CsZn4SbAs2 (P4/mmm)

This crystal was built from CsZn4PAs2 (P4/mmm; itself a constructed crystal) by replacing P by Sb.

How was it computed?
The geometry is from PBEsol (420 eV cutoff) under symmetry constraints. Values from the machine-learned potential PET-OMat-S, r2SCAN and the hybrid HSE06 follow a separate relaxation.

Computing times, on virtual CPUs of a shared AMD EPYC server
Method | k-points | One run
PBEsol | 9×9×4 | 38 s on 1 CPU
r2SCAN | 9×9×4 | 42 s on 1 CPU
HSE06 | 9×9×4 | 57 s on 8 CPUs
HSE12 | 9×9×4 | 54 s on 8 CPUs
PET-OMat-S | n/a | under 1 s on 1 CPU
One run is the wall time to compute the 8-atom cell from scratch, at fixed geometry with those k-points, plus any analysis of its bands, orbitals and charges, which differs between methods.

The density of states is a broadened average over interpolated bands, and can be 20% or more from the value at the Fermi level itself.

What does the calculation predict?
Property | PBEsol | PET-OMat-S | r2SCAN | HSE06
Formation energy (eV/atom) | −0.218 | −0.252 | −0.337 | −0.340
Volume per atom (Å³) | 23.83 | 25.77 | 24.72 | 25.23
Bulk modulus (GPa) | 35 | 29 | 35 | 32
Density of states at E_F (states/eV per atom) | 0.07 | n/a | 0.06 | n/a
Shear modulus (GPa) | 19 | 15 | 20 | 19
Debye temperature from elasticity (K) | 207 | 187 | 215 | 211
Highest phonon at Γ (cm⁻¹) | 219 | 210 | 221 | 221

It has no band gap in PBEsol, and the states at the Fermi level are mainly Sb p and As p.

What is known of its stability?
At 0 K, PBEsol finds it unstable, with imaginary vibration at the zone centre (down to 44i cm⁻¹), though the hybrid HSE12 in a DFT program finds no imaginary vibration at the zone centre.

Where are the atoms?
The crystal is tetragonal, P4/mmm (No. 123), with a = 4.202 Å, c = 10.796 Å. Its sites are Sb 1b (0, 0, 1/2); Zn 4i (0, 1/2, 0.3335); As 2h (1/2, 1/2, 0.2073); Cs 1a (0, 0, 0).